Relaxed structures from a DFT study of interstitial S inside the layer in free-standing monolayer WS2 (2H) under 2% biaxial compression

They can include metastable forms and reference structures, such as a clean host or a free molecule. Learned potentials proposed many of the starting structures, and made any amorphous part.

A slab (S73W36, charge -1, net moment 1 μB), relaxed in r2SCAN+rVV10:
109
Lattice="18.6395 0 0 -9.3197 16.1423 0 0 0 19" pbc="T T F"
S 15.327 2.314 7.467
S 8.116 14.807 7.467
S 0.177 1.895 7.661
S -1.543 4.706 7.762
S -7.568 15.143 7.762
S 3.203 1.801 7.86
S 1.608 4.564 7.86
S 13.904 4.557 7.947
S -3.131 7.251 7.944
S 0.02 7.265 7.932
S -6.158 12.496 7.945
S 9.345 12.453 7.947
S -4.571 15.217 7.933
S 12.364 1.729 8.045
S 6.262 1.795 7.982
S 9.321 1.783 8.043
S 4.701 4.508 7.965
S 7.781 4.487 8.025
S 10.854 4.478 8.033
S 3.132 7.216 7.982
S 6.224 7.185 8.025
S 9.314 7.171 8.039
S 12.405 7.194 8.007
S 10.88 9.837 8.007
S -4.652 9.869 7.996
S -1.544 9.9 7.995
S 1.558 9.898 8.018
S 4.651 9.871 8.042
S 7.752 9.851 8.033
S -3.072 12.545 7.995
S 6.126 12.533 8.045
S 0.014 12.563 8.048
S -1.522 15.233 8.018
S 3.091 12.56 8.094
S 1.55 15.23 8.094
S 4.638 15.233 8.159
S 16.679 0.66 8.453
W -1.601 2.876 9.213
W -9.181 16.008 9.213
W 1.597 2.715 9.368
W 0.01 5.421 9.441
W -6.173 16.131 9.442
W 4.672 2.691 9.523
W 13.959 2.722 9.493
W -3.1 5.426 9.471
W 3.113 5.391 9.523
W -1.555 8.089 9.545
W -7.724 13.435 9.472
W -4.645 13.442 9.545
W 7.784 13.419 9.493
W 7.766 2.693 9.608
W 10.861 2.689 9.628
W 6.216 5.382 9.594
W 9.316 5.382 9.623
W 12.412 5.413 9.593
W -4.664 8.085 9.579
W 1.557 8.082 9.566
W 4.662 8.069 9.608
W 7.765 8.068 9.623
W 10.874 8.072 9.613
W 3.09 10.74 9.639
W 9.341 10.734 9.593
W -6.203 10.751 9.579
W -3.104 10.763 9.587
W -0.007 10.759 9.613
W 6.206 10.752 9.627
W -1.559 13.447 9.613
W -3.095 16.14 9.567
W -0.026 16.138 9.639
W 1.527 13.436 9.676
W 4.612 13.427 9.719
W 3.061 16.113 9.719
W 5.916 15.971 9.966
S -0.066 1.756 10.773
S 3.051 1.788 11.027
S 15.587 1.924 11.021
S 1.521 4.438 11.026
S -1.53 4.467 10.991
S 7.906 15.227 11.021
S -7.769 15.274 10.992
S 4.629 4.466 11.131
S 14.015 4.495 11.095
S -0.006 7.14 11.103
S -3.092 7.155 11.123
S -6.222 12.577 11.124
S 9.347 12.58 11.095
S -4.692 15.257 11.104
S 6.177 1.793 11.154
S 9.301 1.803 11.215
S 12.458 1.848 11.194
S 7.751 4.483 11.197
S 10.882 4.494 11.201
S 3.088 7.144 11.153
S 6.205 7.161 11.196
S 9.322 7.176 11.208
S 12.442 7.185 11.189
S -1.567 9.841 11.173
S 1.529 9.827 11.198
S 4.659 9.844 11.214
S -4.657 9.866 11.173
S 7.78 9.868 11.201
S 10.889 9.873 11.188
S -0.043 12.53 11.226
S -3.133 12.555 11.173
S 6.276 12.555 11.193
S -1.598 15.243 11.198
S 3.056 12.485 11.263
S 1.468 15.236 11.263
S 4.412 15.102 11.533

A slab (S73W36, charge -1, net moment 3 μB), relaxed in HSE06:
109
Lattice="18.5744 0 0 -9.2872 16.0859 0 0 0 19" pbc="T T F"
S 15.285 2.287 7.494
S 8.078 14.772 7.493
S 0.172 1.887 7.652
S -1.539 4.704 7.744
S -7.53 15.082 7.743
S 3.195 1.795 7.844
S 1.604 4.55 7.844
S 4.688 4.494 7.95
S 13.853 4.547 7.935
S -3.121 7.23 7.934
S 0.021 7.245 7.918
S -6.134 12.448 7.934
S 9.317 12.404 7.935
S -4.55 15.162 7.918
S 12.321 1.72 8.033
S 6.244 1.789 7.967
S 9.291 1.778 8.03
S 7.756 4.473 8.013
S 10.817 4.463 8.023
S 9.283 7.147 8.029
S 3.123 7.193 7.967
S 6.204 7.161 8.013
S 12.361 7.17 8
S -4.636 9.834 7.986
S 4.638 9.838 8.03
S 7.726 9.817 8.023
S 10.843 9.801 8
S -1.54 9.866 7.982
S 1.552 9.863 8.003
S -3.061 12.5 7.982
S 0.012 12.518 8.032
S 6.102 12.491 8.032
S -1.517 15.18 8.003
S 3.076 12.513 8.076
S 1.539 15.174 8.077
S 4.616 15.177 8.146
S 16.648 0.674 8.457
W -1.584 2.882 9.198
W -9.13 15.954 9.196
W 1.594 2.707 9.347
W 0.012 5.406 9.42
W -6.147 16.074 9.42
W 4.659 2.682 9.502
W 13.912 2.718 9.471
W -3.089 5.411 9.455
W 3.104 5.374 9.502
W -1.549 8.062 9.528
W 1.553 8.055 9.547
W -7.693 13.386 9.454
W -4.627 13.394 9.528
W 7.762 13.37 9.47
W -3.082 16.084 9.547
W 7.74 2.684 9.59
W 10.826 2.679 9.611
W 6.196 5.364 9.576
W 9.285 5.363 9.607
W 12.37 5.393 9.578
W 4.647 8.042 9.589
W 7.739 8.04 9.607
W 10.837 8.044 9.601
W -4.647 8.058 9.565
W -6.18 10.713 9.565
W -3.093 10.725 9.571
W -0.008 10.721 9.594
W 3.078 10.703 9.62
W 6.185 10.717 9.611
W 9.308 10.696 9.578
W -1.554 13.4 9.594
W -0.027 16.081 9.62
W 1.517 13.387 9.656
W 4.585 13.376 9.699
W 3.042 16.049 9.7
W 5.885 15.91 9.952
S -0.062 1.751 10.746
S 3.042 1.783 10.999
S 15.546 1.922 10.989
S 1.518 4.424 11
S -1.52 4.459 10.972
S -7.733 15.22 10.971
S 7.889 15.183 10.987
S 6.156 1.787 11.129
S 4.613 4.451 11.106
S 13.969 4.479 11.073
S -3.08 7.132 11.103
S -0.004 7.117 11.08
S 3.078 7.119 11.129
S -6.198 12.534 11.102
S 9.316 12.539 11.072
S -4.673 15.205 11.079
S 9.269 1.796 11.191
S 12.42 1.838 11.168
S 7.724 4.467 11.174
S 10.845 4.478 11.181
S 6.183 7.136 11.174
S 9.289 7.15 11.188
S 12.399 7.159 11.17
S -4.639 9.833 11.154
S -1.56 9.807 11.151
S 1.523 9.792 11.174
S 4.642 9.811 11.191
S 7.752 9.835 11.181
S 10.852 9.839 11.17
S 3.039 12.439 11.24
S -3.122 12.512 11.151
S -0.045 12.485 11.202
S 6.254 12.518 11.167
S -1.593 15.19 11.174
S 1.457 15.179 11.24
S 4.382 15.041 11.507

A slab (S73W36, charge -1, net moment 1 μB), relaxed in HSE06:
109
Lattice="18.5744 0 0 -9.2872 16.0859 0 0 0 19" pbc="T T F"
S 15.28 2.298 7.479
S 8.084 14.766 7.479
S 0.173 1.886 7.666
S -1.54 4.696 7.756
S -7.537 15.085 7.757
S 3.193 1.796 7.854
S 1.604 4.548 7.853
S 13.855 4.541 7.946
S -3.12 7.228 7.939
S 0.021 7.242 7.925
S 9.312 12.41 7.946
S -6.135 12.451 7.939
S -4.552 15.164 7.925
S 12.323 1.721 8.044
S 6.243 1.789 7.974
S 9.292 1.777 8.037
S 4.687 4.493 7.957
S 7.756 4.473 8.019
S 10.817 4.462 8.029
S 9.283 7.147 8.033
S 3.123 7.192 7.974
S 6.204 7.161 8.018
S 12.362 7.169 8.004
S -4.636 9.835 7.99
S 4.637 9.839 8.037
S 7.726 9.818 8.029
S 10.842 9.803 8.004
S -1.538 9.866 7.987
S 1.554 9.864 8.011
S -3.059 12.501 7.987
S 0.016 12.52 8.041
S 6.104 12.492 8.044
S -1.515 15.181 8.011
S 3.081 12.516 8.089
S 1.545 15.177 8.089
S 4.624 15.181 8.17
S 16.633 0.664 8.471
W -1.589 2.872 9.207
W -9.141 15.954 9.208
W 1.594 2.707 9.36
W 0.012 5.405 9.429
W -6.147 16.075 9.43
W 4.658 2.682 9.51
W 13.912 2.714 9.487
W -3.089 5.411 9.462
W 3.104 5.374 9.51
W -1.548 8.062 9.534
W -7.693 13.386 9.463
W -4.627 13.395 9.534
W 7.759 13.372 9.487
W 7.74 2.684 9.597
W 10.824 2.68 9.619
W 6.196 5.364 9.582
W 9.285 5.363 9.613
W 12.37 5.393 9.585
W 4.647 8.041 9.596
W 7.739 8.04 9.613
W 10.837 8.044 9.605
W -4.646 8.058 9.569
W 1.553 8.055 9.554
W -6.18 10.714 9.57
W -3.092 10.726 9.576
W -0.006 10.722 9.601
W 3.08 10.703 9.629
W 6.186 10.715 9.619
W 9.308 10.697 9.584
W -1.553 13.4 9.601
W -3.082 16.084 9.555
W -0.026 16.082 9.629
W 1.521 13.389 9.666
W 4.594 13.374 9.714
W 3.044 16.058 9.714
W 5.897 15.916 9.975
S -0.063 1.751 10.76
S 3.043 1.783 11.01
S 15.543 1.93 11.01
S 1.518 4.425 11.01
S -1.521 4.457 10.976
S -7.734 15.22 10.978
S 7.895 15.176 11.01
S 6.157 1.787 11.137
S 4.614 4.451 11.114
S 13.968 4.482 11.082
S -3.079 7.133 11.109
S -0.004 7.117 11.086
S 3.078 7.119 11.136
S -6.197 12.533 11.109
S 9.317 12.537 11.083
S -4.673 15.204 11.087
S 9.268 1.797 11.2
S 12.416 1.844 11.181
S 7.724 4.468 11.181
S 10.844 4.479 11.188
S 6.184 7.136 11.181
S 9.29 7.151 11.193
S 12.4 7.16 11.175
S -4.638 9.833 11.158
S -1.56 9.808 11.156
S 1.523 9.792 11.181
S 4.643 9.808 11.199
S 7.754 9.833 11.187
S 10.853 9.839 11.175
S -3.121 12.511 11.157
S -0.044 12.486 11.21
S 6.257 12.511 11.181
S -1.593 15.19 11.182
S 3.041 12.438 11.251
S 1.458 15.181 11.251
S 4.383 15.041 11.521

A slab (S73W36, charge -2), relaxed in r2SCAN+rVV10:
109
Lattice="18.6395 0 0 -9.3197 16.1423 0 0 0 19" pbc="T T F"
S 15.535 1.792 6.797
S 15.534 1.793 8.805
S -0.011 1.802 8.916
S 3.103 1.793 8.917
S 6.214 1.794 8.922
S 9.324 1.793 8.916
S 12.439 1.803 8.915
S -1.551 4.469 8.916
S 1.558 4.486 8.919
S 4.66 4.485 8.919
S 7.767 4.486 8.919
S 10.87 4.486 8.919
S 13.979 4.469 8.915
S -3.106 7.162 8.917
S -0.002 7.172 8.916
S 3.108 7.174 8.919
S 6.214 7.175 8.921
S 9.319 7.174 8.919
S 12.43 7.172 8.916
S -4.659 9.864 8.92
S -1.553 9.864 8.92
S 1.554 9.865 8.922
S 4.662 9.864 8.919
S 7.766 9.864 8.919
S 10.874 9.865 8.922
S -6.214 12.556 8.92
S -3.106 12.555 8.92
S 0.002 12.556 8.92
S 3.108 12.559 8.917
S 6.214 12.551 8.919
S 9.319 12.559 8.917
S -4.661 15.246 8.92
S -1.551 15.246 8.92
S -7.776 15.252 8.918
S 1.565 15.252 8.918
S 4.674 15.251 8.916
S 7.754 15.251 8.916
W 3.101 -0.001 10.504
W 6.214 0 10.505
W 9.327 -0.001 10.504
W 12.437 0.006 10.501
W 18.63 0.006 10.501
W 15.534 0.101 10.497
W 14.068 2.64 10.496
W 16.999 2.64 10.497
W 1.56 2.701 10.503
W 4.658 2.689 10.506
W 7.77 2.689 10.506
W 10.868 2.701 10.502
W 0.013 5.381 10.502
W 3.109 5.382 10.505
W 6.214 5.381 10.505
W 9.319 5.382 10.505
W 12.415 5.381 10.502
W 15.534 5.369 10.5
W -4.655 8.066 10.503
W -1.556 8.066 10.503
W 1.551 8.07 10.506
W 4.661 8.071 10.505
W 7.767 8.071 10.505
W 10.877 8.07 10.506
W -6.212 10.762 10.505
W -3.106 10.763 10.505
W 0.001 10.762 10.505
W 3.107 10.765 10.506
W 6.214 10.76 10.506
W 9.32 10.765 10.506
W 4.667 13.442 10.503
W 7.761 13.442 10.503
W -7.768 13.458 10.504
W -4.658 13.452 10.505
W -1.553 13.452 10.505
W 1.556 13.458 10.504
S -0.02 1.803 12.08
S 3.102 1.792 12.091
S 6.214 1.793 12.089
S 9.326 1.792 12.091
S 12.448 1.803 12.079
S -1.555 4.462 12.08
S 1.557 4.486 12.089
S 4.66 4.485 12.091
S 7.767 4.485 12.091
S 10.871 4.486 12.089
S 13.983 4.462 12.079
S -3.106 7.16 12.087
S -0.004 7.17 12.091
S 3.108 7.174 12.091
S 6.214 7.175 12.091
S 9.32 7.174 12.091
S 12.432 7.17 12.091
S -4.659 9.863 12.089
S -1.553 9.863 12.089
S 1.553 9.865 12.089
S 4.661 9.865 12.091
S 7.767 9.865 12.091
S 10.875 9.865 12.089
S -6.214 12.557 12.089
S -3.106 12.555 12.091
S 0.002 12.557 12.089
S 3.109 12.561 12.091
S 6.214 12.552 12.089
S 9.319 12.561 12.091
S -4.661 15.246 12.089
S -1.551 15.246 12.089
S -7.778 15.253 12.087
S 1.567 15.253 12.087
S 4.679 15.259 12.08
S 7.749 15.259 12.08
S 15.534 1.794 12.203

A slab (S73W36, charge -2, net moment 2 μB), relaxed in r2SCAN+rVV10:
109
Lattice="18.6395 0 0 -9.3197 16.1423 0 0 0 19" pbc="T T F"
S 15.536 1.794 6.878
S -0.003 1.801 8.903
S 3.107 1.792 8.9
S 6.209 1.796 8.896
S 9.325 1.792 8.899
S 12.43 1.793 8.9
S 15.534 1.794 8.869
S -1.55 4.477 8.9
S 1.551 4.486 8.895
S 4.66 4.484 8.903
S 7.766 4.481 8.904
S 10.873 4.483 8.903
S 13.981 4.481 8.902
S -3.109 7.17 8.896
S 0.002 7.171 8.901
S 3.105 7.169 8.904
S 6.214 7.175 8.904
S 9.322 7.179 8.903
S 12.431 7.172 8.899
S -4.659 9.863 8.901
S -1.555 9.86 8.905
S 1.554 9.863 8.906
S 4.663 9.869 8.905
S 7.769 9.863 8.902
S 10.869 9.867 8.892
S -6.216 12.551 8.902
S -3.106 12.556 8.902
S 0.003 12.56 8.904
S 3.111 12.557 8.901
S 6.21 12.557 8.897
S 9.322 12.556 8.9
S -7.772 15.248 8.904
S -4.658 15.249 8.904
S -1.549 15.244 8.9
S 1.556 15.25 8.893
S 4.666 15.248 8.9
S 7.76 15.245 8.904
W 3.103 -0.001 10.488
W 6.217 0.01 10.488
W 15.531 0.04 10.49
W 18.636 0.003 10.489
W 1.56 2.704 10.489
W 4.66 2.688 10.489
W 7.761 2.68 10.488
W 10.872 2.693 10.488
W 14.012 2.671 10.489
W 17.052 2.672 10.489
W -3.103 5.383 10.488
W 0.007 5.378 10.489
W 3.096 5.372 10.49
W 6.213 5.383 10.489
W 9.321 5.381 10.488
W 12.421 5.38 10.488
W -4.657 8.068 10.487
W -1.561 8.061 10.488
W 1.553 8.07 10.49
W 4.661 8.07 10.49
W 7.765 8.071 10.489
W 10.879 8.083 10.488
W -3.107 10.765 10.488
W 0.001 10.762 10.489
W 3.105 10.763 10.49
W 6.217 10.771 10.49
W 9.325 10.761 10.489
W 12.415 10.752 10.488
W 4.663 13.449 10.489
W 7.759 13.44 10.489
W -7.766 13.454 10.488
W -4.658 13.45 10.488
W -1.555 13.452 10.488
W 1.558 13.465 10.488
W 0.007 16.14 10.487
W 3.103 16.138 10.488
S -0.005 1.8 12.074
S 3.108 1.791 12.077
S 6.21 1.795 12.081
S 9.325 1.791 12.076
S 12.431 1.792 12.074
S 15.533 1.794 12.122
S -1.553 4.476 12.076
S 1.55 4.486 12.085
S 4.661 4.483 12.076
S 7.766 4.48 12.072
S 10.873 4.483 12.072
S 13.983 4.481 12.072
S -3.11 7.17 12.079
S 0.001 7.171 12.077
S 3.105 7.17 12.076
S 6.214 7.175 12.075
S 9.323 7.179 12.073
S 12.431 7.172 12.076
S -4.659 9.863 12.074
S -1.555 9.861 12.072
S 1.553 9.864 12.073
S 4.663 9.869 12.074
S 7.77 9.863 12.077
S 10.871 9.867 12.085
S -6.215 12.551 12.074
S -3.106 12.556 12.073
S 0.002 12.56 12.073
S 3.11 12.557 12.077
S 6.21 12.557 12.082
S 9.323 12.556 12.077
S -7.771 15.248 12.072
S -4.657 15.249 12.072
S -1.549 15.244 12.075
S 4.665 15.25 12.076
S 7.761 15.247 12.073
S 1.555 15.25 12.082

A slab (S73W36, charge -2), relaxed in HSE06:
109
Lattice="18.5744 0 0 -9.2872 16.0859 0 0 0 19" pbc="T T F"
S 15.474 1.786 6.792
S 15.479 1.788 8.797
S -0.01 1.797 8.93
S 3.092 1.787 8.934
S 6.191 1.788 8.94
S 9.29 1.787 8.934
S 12.394 1.797 8.929
S -1.544 4.455 8.93
S 1.555 4.472 8.935
S 4.645 4.469 8.938
S 7.738 4.469 8.938
S 10.828 4.472 8.935
S 13.928 4.454 8.929
S -3.096 7.139 8.934
S -0.002 7.146 8.934
S 3.097 7.15 8.938
S 6.192 7.149 8.941
S 12.385 7.147 8.934
S 9.286 7.15 8.938
S -4.643 9.828 8.939
S -1.548 9.828 8.939
S 1.548 9.83 8.941
S 4.644 9.829 8.938
S 7.739 9.829 8.938
S 10.835 9.83 8.941
S -6.193 12.513 8.939
S -3.096 12.511 8.939
S 0.001 12.513 8.939
S 3.097 12.514 8.934
S 6.192 12.503 8.935
S 9.286 12.514 8.934
S -7.749 15.198 8.934
S -4.645 15.193 8.939
S -1.546 15.193 8.939
S 1.557 15.197 8.934
S 4.657 15.197 8.929
S 7.726 15.196 8.93
W 3.089 0 10.516
W 6.191 0 10.519
W 9.294 0 10.516
W 12.392 0.006 10.509
W 18.565 0.006 10.51
W 15.479 0.109 10.499
W 14.025 2.627 10.5
W 16.932 2.626 10.5
W 1.555 2.694 10.514
W 4.641 2.679 10.519
W 7.742 2.679 10.519
W 10.829 2.694 10.513
W 0.015 5.361 10.514
W 3.098 5.363 10.519
W 6.192 5.362 10.52
W 9.285 5.364 10.519
W 12.369 5.361 10.514
W 15.479 5.351 10.51
W -4.64 8.037 10.517
W -1.551 8.037 10.517
W 1.545 8.041 10.519
W 4.643 8.043 10.52
W 7.74 8.043 10.52
W 10.839 8.041 10.519
W -6.191 10.724 10.519
W -3.096 10.724 10.519
W 0 10.724 10.519
W 3.096 10.728 10.519
W 6.191 10.721 10.519
W 9.288 10.728 10.519
W -7.743 13.41 10.516
W -4.644 13.405 10.519
W -1.548 13.405 10.519
W 1.551 13.411 10.516
W 4.652 13.393 10.514
W 7.731 13.393 10.514
S -0.025 1.799 12.081
S 3.088 1.787 12.099
S 6.192 1.787 12.098
S 9.295 1.786 12.099
S 12.409 1.799 12.081
S -1.55 4.44 12.081
S 13.933 4.44 12.081
S 1.551 4.47 12.097
S 4.644 4.468 12.1
S 7.739 4.468 12.1
S 10.832 4.47 12.096
S -3.096 7.132 12.094
S -0.005 7.143 12.099
S 3.096 7.15 12.1
S 6.192 7.149 12.1
S 9.288 7.15 12.1
S 12.388 7.143 12.099
S -4.643 9.827 12.097
S -1.548 9.827 12.097
S 1.547 9.831 12.098
S 4.643 9.831 12.1
S 7.74 9.83 12.1
S 10.836 9.831 12.098
S -6.194 12.513 12.097
S -3.096 12.511 12.099
S 0.003 12.514 12.097
S 3.099 12.519 12.099
S 6.192 12.508 12.097
S 9.284 12.519 12.099
S -7.754 15.201 12.094
S -4.647 15.194 12.097
S -1.544 15.194 12.097
S 1.563 15.201 12.094
S 4.667 15.209 12.081
S 7.716 15.209 12.081
S 15.478 1.787 12.208

A slab (S73W36), relaxed in r2SCAN+rVV10:
109
Lattice="18.6395 0 0 -9.3197 16.1423 0 0 0 19" pbc="T T F"
S 7.768 15.245 6.97
S 0.002 1.792 8.849
S 3.106 1.793 8.849
S 6.213 1.794 8.845
S 9.321 1.794 8.846
S 12.429 1.793 8.849
S 15.533 1.792 8.849
S -1.552 4.48 8.847
S 1.555 4.483 8.846
S 4.661 4.483 8.846
S 7.767 4.484 8.846
S 10.874 4.483 8.846
S 13.98 4.483 8.846
S -3.106 7.173 8.842
S 0.001 7.173 8.842
S 3.108 7.174 8.844
S 6.215 7.175 8.846
S 9.32 7.175 8.846
S 12.426 7.174 8.844
S -4.66 9.865 8.842
S -1.552 9.865 8.842
S 1.555 9.865 8.842
S 4.662 9.865 8.846
S 7.767 9.867 8.85
S 10.873 9.865 8.846
S -6.216 12.557 8.847
S -3.107 12.556 8.842
S 0.002 12.556 8.842
S 3.111 12.557 8.848
S 6.216 12.555 8.85
S 9.318 12.555 8.85
S -7.767 15.247 8.849
S -4.66 15.247 8.846
S -1.552 15.247 8.844
S 1.555 15.246 8.846
S 4.662 15.247 8.85
S 7.767 15.245 8.904
W 0.025 0.014 10.446
W 6.214 0.001 10.43
W 9.32 0.001 10.43
W 15.51 0.014 10.446
W -1.552 2.687 10.436
W 1.551 2.693 10.434
W 4.661 2.691 10.431
W 7.767 2.691 10.43
W 10.874 2.691 10.432
W 13.983 2.693 10.434
W -3.107 5.382 10.429
W 0.002 5.382 10.429
W 3.108 5.381 10.43
W 6.214 5.381 10.43
W 9.321 5.381 10.431
W 12.427 5.381 10.43
W -4.659 8.071 10.427
W -1.552 8.071 10.427
W 1.554 8.071 10.427
W 4.661 8.071 10.43
W 7.767 8.071 10.432
W 10.874 8.071 10.43
W -6.212 10.76 10.429
W -3.106 10.762 10.426
W 0.001 10.762 10.427
W 3.107 10.76 10.429
W 6.21 10.763 10.435
W 9.324 10.763 10.435
W 7.767 13.425 10.446
W -7.768 13.454 10.436
W -4.658 13.452 10.429
W -1.553 13.452 10.427
W 1.553 13.452 10.429
W 4.663 13.454 10.436
W -6.212 16.139 10.434
W 3.107 16.139 10.434
S 0.003 1.806 12.03
S 3.108 1.794 12.017
S 6.214 1.794 12.015
S 9.32 1.794 12.015
S 12.427 1.794 12.017
S 15.532 1.806 12.03
S -1.552 4.487 12.014
S 1.555 4.488 12.016
S 4.661 4.485 12.015
S 7.767 4.484 12.015
S 10.874 4.485 12.016
S 13.98 4.488 12.016
S -3.105 7.176 12.013
S 0 7.176 12.013
S 3.106 7.175 12.014
S 6.214 7.174 12.016
S 9.321 7.174 12.016
S 12.428 7.175 12.014
S -4.658 9.864 12.013
S -1.553 9.865 12.011
S 1.553 9.864 12.013
S 4.658 9.862 12.016
S 7.767 9.865 12.017
S 10.877 9.862 12.016
S 6.204 12.548 12.03
S 9.33 12.548 12.03
S -6.21 12.554 12.014
S -3.105 12.554 12.012
S 0 12.554 12.013
S 3.105 12.554 12.014
S -7.754 15.241 12.03
S -4.655 15.244 12.016
S -1.553 15.245 12.013
S 1.55 15.244 12.016
S 4.649 15.241 12.03
S 7.767 15.246 12.006

A slab (S73W36), relaxed in HSE06:
109
Lattice="18.5744 0 0 -9.2872 16.0859 0 0 0 19" pbc="T T F"
S 7.74 15.194 6.972
S 0.002 1.788 8.858
S 3.096 1.787 8.86
S 6.192 1.788 8.859
S 9.288 1.788 8.858
S 12.385 1.787 8.86
S 15.478 1.787 8.858
S -1.548 4.466 8.858
S 1.549 4.468 8.858
S 4.645 4.467 8.859
S 7.74 4.468 8.859
S 10.835 4.468 8.858
S 13.93 4.469 8.857
S -3.096 7.149 8.855
S 0 7.149 8.855
S 3.097 7.149 8.857
S 6.193 7.149 8.858
S 9.287 7.149 8.858
S 12.382 7.149 8.857
S -4.644 9.83 8.856
S -1.548 9.83 8.855
S 1.549 9.83 8.855
S 4.644 9.829 8.857
S 7.74 9.831 8.86
S 10.835 9.829 8.858
S -6.193 12.512 8.859
S -3.095 12.511 8.855
S 0.001 12.512 8.855
S 3.099 12.513 8.858
S 6.193 12.509 8.857
S 9.288 12.509 8.859
S -7.737 15.193 8.859
S -4.643 15.193 8.858
S -1.547 15.193 8.857
S 1.548 15.193 8.857
S 4.644 15.194 8.857
S 7.74 15.191 8.906
W 0.023 0.013 10.447
W 6.193 0 10.438
W 9.288 0 10.438
W 15.457 0.013 10.446
W -1.547 2.678 10.44
W 1.546 2.683 10.44
W 4.644 2.681 10.439
W 7.74 2.681 10.439
W 10.836 2.681 10.439
W 13.934 2.684 10.44
W -3.096 5.363 10.437
W 0.001 5.363 10.437
W 3.097 5.362 10.438
W 6.192 5.362 10.439
W 9.288 5.362 10.439
W 12.383 5.362 10.438
W -4.643 8.043 10.436
W -1.548 8.043 10.435
W 1.548 8.043 10.436
W 4.644 8.042 10.438
W 7.74 8.043 10.439
W 10.835 8.042 10.438
W -6.191 10.723 10.437
W -3.095 10.724 10.435
W 0.001 10.724 10.435
W 3.096 10.723 10.436
W 6.188 10.725 10.44
W 9.291 10.724 10.44
W -7.741 13.406 10.441
W -4.642 13.405 10.437
W -1.547 13.405 10.436
W 1.547 13.405 10.436
W 4.647 13.406 10.44
W 7.74 13.379 10.447
W -6.19 16.083 10.44
W 3.096 16.083 10.439
S 0.002 1.798 12.028
S 3.096 1.787 12.019
S 6.192 1.787 12.019
S 9.288 1.787 12.019
S 12.385 1.787 12.018
S 15.478 1.797 12.027
S -1.548 4.47 12.016
S 1.548 4.471 12.018
S 4.644 4.468 12.019
S 7.74 4.468 12.019
S 10.836 4.468 12.019
S 13.931 4.471 12.018
S 3.095 7.15 12.017
S 6.191 7.149 12.019
S 9.288 7.149 12.019
S 12.384 7.15 12.017
S -3.095 7.15 12.016
S 0 7.15 12.016
S -4.642 9.83 12.016
S -1.547 9.83 12.015
S 1.547 9.83 12.016
S 4.641 9.828 12.018
S 7.739 9.831 12.019
S 10.838 9.828 12.019
S -6.189 12.51 12.017
S -3.094 12.51 12.016
S 0 12.511 12.016
S 3.095 12.511 12.015
S 6.183 12.505 12.027
S 9.296 12.505 12.028
S -7.729 15.188 12.028
S -4.64 15.191 12.018
S -1.547 15.191 12.017
S 1.546 15.191 12.018
S 4.635 15.188 12.027
S 7.74 15.192 12.003

A slab (S73W36, charge +2), relaxed in HSE06:
109
Lattice="18.5744 0 0 -9.2872 16.0859 0 0 0 19" pbc="T T F"
S -1.547 4.661 7.834
S -7.572 15.096 7.834
S 4.477 15.096 7.834
S 0.093 1.841 7.888
S 3.141 1.784 7.925
S 6.208 1.788 7.934
S 9.271 1.788 7.934
S 12.339 1.784 7.925
S 15.386 1.841 7.888
S 1.568 4.508 7.925
S 4.657 4.476 7.935
S 7.74 4.472 7.936
S 10.822 4.476 7.935
S 13.911 4.508 7.925
S 6.195 7.147 7.936
S 9.284 7.147 7.936
S -3.111 7.209 7.932
S 0.016 7.209 7.932
S 3.105 7.163 7.934
S 12.374 7.163 7.934
S -4.636 9.834 7.936
S -1.548 9.846 7.938
S 1.541 9.834 7.936
S 4.637 9.816 7.934
S 7.74 9.815 7.935
S 10.842 9.816 7.934
S -6.148 12.468 7.932
S -3.082 12.503 7.938
S -0.014 12.503 7.938
S 3.052 12.468 7.932
S 6.167 12.475 7.925
S 9.312 12.475 7.925
S 7.74 15.086 7.888
S -4.584 15.176 7.932
S -1.548 15.183 7.936
S 1.489 15.176 7.932
S 17.027 0.893 9.358
W 6.215 0.001 9.522
W 9.264 0.001 9.522
W 1.61 2.717 9.498
W 4.665 2.683 9.514
W 7.74 2.688 9.521
W 10.814 2.683 9.514
W 13.87 2.716 9.498
W -1.548 3.035 9.483
W -3.101 5.429 9.507
W 0.006 5.429 9.507
W 3.109 5.379 9.514
W 6.198 5.365 9.52
W 9.282 5.365 9.52
W 12.37 5.379 9.514
W 4.65 8.04 9.521
W 7.74 8.036 9.52
W 10.829 8.04 9.521
W -4.656 8.063 9.522
W -1.548 8.071 9.521
W 1.561 8.063 9.522
W -6.18 10.703 9.522
W -3.092 10.726 9.527
W -0.003 10.726 9.527
W 3.085 10.703 9.522
W 6.183 10.705 9.514
W 9.296 10.704 9.514
W 7.74 13.334 9.498
W -7.684 13.366 9.508
W -4.619 13.391 9.521
W -1.548 13.401 9.527
W 1.523 13.391 9.521
W 4.589 13.366 9.508
W -8.979 15.909 9.484
W 5.884 15.909 9.484
W -6.13 16.057 9.508
W 3.035 16.058 9.507
S 0.059 1.821 11.049
S 15.42 1.822 11.049
S 7.74 15.125 11.05
S 3.123 1.787 11.086
S 6.201 1.792 11.105
S 9.278 1.792 11.105
S 12.357 1.787 11.086
S 1.561 4.491 11.086
S 4.651 4.472 11.097
S 7.74 4.473 11.105
S 10.828 4.472 11.097
S 13.918 4.491 11.086
S 6.196 7.147 11.105
S 9.284 7.147 11.105
S -3.109 7.193 11.104
S 0.014 7.193 11.104
S 3.105 7.155 11.105
S 12.374 7.155 11.105
S -4.64 9.832 11.112
S -1.548 9.841 11.113
S 1.544 9.832 11.112
S 4.643 9.82 11.105
S 7.74 9.822 11.097
S 10.836 9.819 11.105
S -6.16 12.477 11.104
S -3.086 12.506 11.113
S -0.009 12.506 11.113
S 3.064 12.477 11.104
S 6.178 12.488 11.086
S 9.301 12.488 11.086
S -4.598 15.182 11.104
S -1.548 15.188 11.112
S 1.503 15.182 11.104
S -1.548 4.623 11.166
S -7.604 15.114 11.166
S 4.509 15.114 11.166
